Relaxed structures from a DFT study of C (Fd-3m); in compression along [100]

They can include metastable forms, forms that only their symmetry keeps from distorting, and reference structures, such as a clean host or a free molecule. Many lattices were held, and may come from another functional.

The crystal (C), relaxed in r2SCAN with its compressive strain held at 0.8% and its other strains free:
{"group": "I4_1/amd", "origin": 2, "cell": {"a": 2.518, "c": 3.53}, "sites": [["C", "4a", 0, 0.25, 0.875]]}

The crystal (C), relaxed in r2SCAN with its compressive strain held at 2% and its other strains free:
{"group": "I4_1/amd", "origin": 2, "cell": {"a": 2.522, "c": 3.487}, "sites": [["C", "4a", 0, 0.25, 0.875]]}

The crystal (C), relaxed in r2SCAN with its compressive strain held at 4% and its other strains free:
{"group": "I4_1/amd", "origin": 2, "cell": {"a": 2.529, "c": 3.416}, "sites": [["C", "4a", 0, 0.25, 0.875]]}

The crystal (C), relaxed in r2SCAN with its compressive strain held at 6% and its other strains free:
{"group": "I4_1/amd", "origin": 2, "cell": {"a": 2.537, "c": 3.345}, "sites": [["C", "4a", 0, 0.25, 0.875]]}

The crystal (C), relaxed in r2SCAN with its compressive strain held at 8% and its other strains free:
{"group": "I4_1/amd", "origin": 2, "cell": {"a": 2.546, "c": 3.274}, "sites": [["C", "4a", 0, 0.25, 0.875]]}

The crystal (C), relaxed in r2SCAN with its compressive strain held at 10% and its other strains free:
{"group": "I4_1/amd", "origin": 2, "cell": {"a": 2.557, "c": 3.203}, "sites": [["C", "4a", 0, 0.25, 0.875]]}

The crystal (C), relaxed in r2SCAN with its compressive strain held at 12% and its other strains free:
{"group": "I4_1/amd", "origin": 2, "cell": {"a": 2.57, "c": 3.131}, "sites": [["C", "4a", 0, 0.25, 0.875]]}

The crystal (C), relaxed in r2SCAN with its compressive strain held at 14% and its other strains free:
{"group": "I4_1/amd", "origin": 2, "cell": {"a": 2.584, "c": 3.06}, "sites": [["C", "4a", 0, 0.25, 0.875]]}

The crystal (C), relaxed in r2SCAN with its compressive strain held at 16% and its other strains free:
{"group": "I4_1/amd", "origin": 2, "cell": {"a": 2.6, "c": 2.989}, "sites": [["C", "4a", 0, 0.25, 0.875]]}

The crystal (C), relaxed in r2SCAN with its compressive strain held at 18% and its other strains free:
{"group": "I4_1/amd", "origin": 2, "cell": {"a": 2.621, "c": 2.918}, "sites": [["C", "4a", 0, 0.25, 0.875]]}

The crystal (C), relaxed in r2SCAN with its compressive strain held at 20% and its other strains free:
{"group": "I4_1/amd", "origin": 2, "cell": {"a": 2.645, "c": 2.847}, "sites": [["C", "4a", 0, 0.25, 0.875]]}

The crystal (C), relaxed in r2SCAN with its compressive strain held at 22% and its other strains free:
{"group": "I4_1/amd", "origin": 2, "cell": {"a": 2.67, "c": 2.776}, "sites": [["C", "4a", 0, 0.25, 0.875]]}

The crystal (C), relaxed in r2SCAN with its compressive strain held at 24% and its other strains free:
{"group": "I4_1/amd", "origin": 2, "cell": {"a": 2.699, "c": 2.704}, "sites": [["C", "4a", 0, 0.25, 0.875]]}

The crystal (C), relaxed in r2SCAN with its compressive strain held at 26% and its other strains free:
{"group": "I4_1/amd", "origin": 2, "cell": {"a": 2.732, "c": 2.633}, "sites": [["C", "4a", 0, 0.25, 0.875]]}

The crystal (C), relaxed in r2SCAN with its compressive strain held at 28% and its other strains free:
{"group": "I4_1/amd", "origin": 2, "cell": {"a": 2.768, "c": 2.562}, "sites": [["C", "4a", 0, 0.25, 0.875]]}

The crystal (C), relaxed in r2SCAN with its compressive strain held at 30% and its other strains free:
{"group": "I4_1/amd", "origin": 2, "cell": {"a": 2.807, "c": 2.491}, "sites": [["C", "4a", 0, 0.25, 0.875]]}

The crystal (C), relaxed in PBEsol with its compressive strain held at 0.8% and its other strains free:
{"group": "I4_1/amd", "origin": 2, "cell": {"a": 2.516, "c": 3.526}, "sites": [["C", "4a", 0, 0.25, 0.875]]}

The crystal (C), relaxed in PBEsol with its compressive strain held at 2% and its other strains free:
{"group": "I4_1/amd", "origin": 2, "cell": {"a": 2.52, "c": 3.483}, "sites": [["C", "4a", 0, 0.25, 0.875]]}

The crystal (C), relaxed in PBEsol with its compressive strain held at 4% and its other strains free:
{"group": "I4_1/amd", "origin": 2, "cell": {"a": 2.527, "c": 3.412}, "sites": [["C", "4a", 0, 0.25, 0.875]]}

The crystal (C), relaxed in PBEsol with its compressive strain held at 6% and its other strains free:
{"group": "I4_1/amd", "origin": 2, "cell": {"a": 2.536, "c": 3.341}, "sites": [["C", "4a", 0, 0.25, 0.875]]}

The crystal (C), relaxed in PBEsol with its compressive strain held at 8% and its other strains free:
{"group": "I4_1/amd", "origin": 2, "cell": {"a": 2.547, "c": 3.27}, "sites": [["C", "4a", 0, 0.25, 0.875]]}

The crystal (C), relaxed in PBEsol with its compressive strain held at 10% and its other strains free:
{"group": "I4_1/amd", "origin": 2, "cell": {"a": 2.559, "c": 3.199}, "sites": [["C", "4a", 0, 0.25, 0.875]]}

The crystal (C), relaxed in PBEsol with its compressive strain held at 12% and its other strains free:
{"group": "I4_1/amd", "origin": 2, "cell": {"a": 2.572, "c": 3.128}, "sites": [["C", "4a", 0, 0.25, 0.875]]}

The crystal (C), relaxed in PBEsol with its compressive strain held at 14% and its other strains free:
{"group": "I4_1/amd", "origin": 2, "cell": {"a": 2.587, "c": 3.057}, "sites": [["C", "4a", 0, 0.25, 0.875]]}

The crystal (C), relaxed in PBEsol with its compressive strain held at 16% and its other strains free:
{"group": "I4_1/amd", "origin": 2, "cell": {"a": 2.604, "c": 2.986}, "sites": [["C", "4a", 0, 0.25, 0.875]]}

The crystal (C), relaxed in PBEsol with its compressive strain held at 18% and its other strains free:
{"group": "I4_1/amd", "origin": 2, "cell": {"a": 2.626, "c": 2.915}, "sites": [["C", "4a", 0, 0.25, 0.875]]}

The crystal (C), relaxed in PBEsol with its compressive strain held at 20% and its other strains free:
{"group": "I4_1/amd", "origin": 2, "cell": {"a": 2.651, "c": 2.844}, "sites": [["C", "4a", 0, 0.25, 0.875]]}

The crystal (C), relaxed in PBEsol with its compressive strain held at 22% and its other strains free:
{"group": "I4_1/amd", "origin": 2, "cell": {"a": 2.676, "c": 2.772}, "sites": [["C", "4a", 0, 0.25, 0.875]]}

The crystal (C), relaxed in PBEsol with its compressive strain held at 24% and its other strains free:
{"group": "I4_1/amd", "origin": 2, "cell": {"a": 2.705, "c": 2.701}, "sites": [["C", "4a", 0, 0.25, 0.875]]}

The crystal (C), relaxed in PBEsol with its compressive strain held at 26% and its other strains free:
{"group": "I4_1/amd", "origin": 2, "cell": {"a": 2.737, "c": 2.63}, "sites": [["C", "4a", 0, 0.25, 0.875]]}

The crystal (C), relaxed in PBEsol with its compressive strain held at 30% and its other strains free:
{"group": "I4_1/amd", "origin": 2, "cell": {"a": 2.81, "c": 2.488}, "sites": [["C", "4a", 0, 0.25, 0.875]]}

The crystal (C), relaxed in PBEsol with its compressive strain held at 28% and its other strains free:
{"group": "I4_1/amd", "origin": 2, "cell": {"a": 2.772, "c": 2.559}, "sites": [["C", "4a", 0, 0.25, 0.875]]}

The crystal (C), relaxed in RPBE with its compressive strain held at 0.8% and its other strains free:
{"group": "I4_1/amd", "origin": 2, "cell": {"a": 2.539, "c": 3.559}, "sites": [["C", "4a", 0, 0.25, 0.875]]}

The crystal (C), relaxed in RPBE with its compressive strain held at 2% and its other strains free:
{"group": "I4_1/amd", "origin": 2, "cell": {"a": 2.543, "c": 3.516}, "sites": [["C", "4a", 0, 0.25, 0.875]]}

The crystal (C), relaxed in RPBE with its compressive strain held at 4% and its other strains free:
{"group": "I4_1/amd", "origin": 2, "cell": {"a": 2.55, "c": 3.445}, "sites": [["C", "4a", 0, 0.25, 0.875]]}

The crystal (C), relaxed in RPBE with its compressive strain held at 6% and its other strains free:
{"group": "I4_1/amd", "origin": 2, "cell": {"a": 2.558, "c": 3.373}, "sites": [["C", "4a", 0, 0.25, 0.875]]}

The crystal (C), relaxed in RPBE with its compressive strain held at 8% and its other strains free:
{"group": "I4_1/amd", "origin": 2, "cell": {"a": 2.568, "c": 3.301}, "sites": [["C", "4a", 0, 0.25, 0.875]]}

The crystal (C), relaxed in RPBE with its compressive strain held at 10% and its other strains free:
{"group": "I4_1/amd", "origin": 2, "cell": {"a": 2.579, "c": 3.229}, "sites": [["C", "4a", 0, 0.25, 0.875]]}

The crystal (C), relaxed in RPBE with its compressive strain held at 12% and its other strains free:
{"group": "I4_1/amd", "origin": 2, "cell": {"a": 2.592, "c": 3.158}, "sites": [["C", "4a", 0, 0.25, 0.875]]}

The crystal (C), relaxed in RPBE with its compressive strain held at 14% and its other strains free:
{"group": "I4_1/amd", "origin": 2, "cell": {"a": 2.606, "c": 3.086}, "sites": [["C", "4a", 0, 0.25, 0.875]]}

The crystal (C), relaxed in RPBE with its compressive strain held at 16% and its other strains free:
{"group": "I4_1/amd", "origin": 2, "cell": {"a": 2.623, "c": 3.014}, "sites": [["C", "4a", 0, 0.25, 0.875]]}

The crystal (C), relaxed in RPBE with its compressive strain held at 18% and its other strains free:
{"group": "I4_1/amd", "origin": 2, "cell": {"a": 2.644, "c": 2.942}, "sites": [["C", "4a", 0, 0.25, 0.875]]}

The crystal (C), relaxed in RPBE with its compressive strain held at 20% and its other strains free:
{"group": "I4_1/amd", "origin": 2, "cell": {"a": 2.668, "c": 2.871}, "sites": [["C", "4a", 0, 0.25, 0.875]]}

The crystal (C), relaxed in RPBE with its compressive strain held at 22% and its other strains free:
{"group": "I4_1/amd", "origin": 2, "cell": {"a": 2.694, "c": 2.799}, "sites": [["C", "4a", 0, 0.25, 0.875]]}

The crystal (C), relaxed in RPBE with its compressive strain held at 24% and its other strains free:
{"group": "I4_1/amd", "origin": 2, "cell": {"a": 2.723, "c": 2.727}, "sites": [["C", "4a", 0, 0.25, 0.875]]}

The crystal (C), relaxed in RPBE with its compressive strain held at 26% and its other strains free:
{"group": "I4_1/amd", "origin": 2, "cell": {"a": 2.756, "c": 2.655}, "sites": [["C", "4a", 0, 0.25, 0.875]]}

The crystal (C), relaxed in RPBE with its compressive strain held at 28% and its other strains free:
{"group": "I4_1/amd", "origin": 2, "cell": {"a": 2.791, "c": 2.583}, "sites": [["C", "4a", 0, 0.25, 0.875]]}

The crystal (C), relaxed in RPBE with its compressive strain held at 30% and its other strains free:
{"group": "I4_1/amd", "origin": 2, "cell": {"a": 2.829, "c": 2.512}, "sites": [["C", "4a", 0, 0.25, 0.875]]}
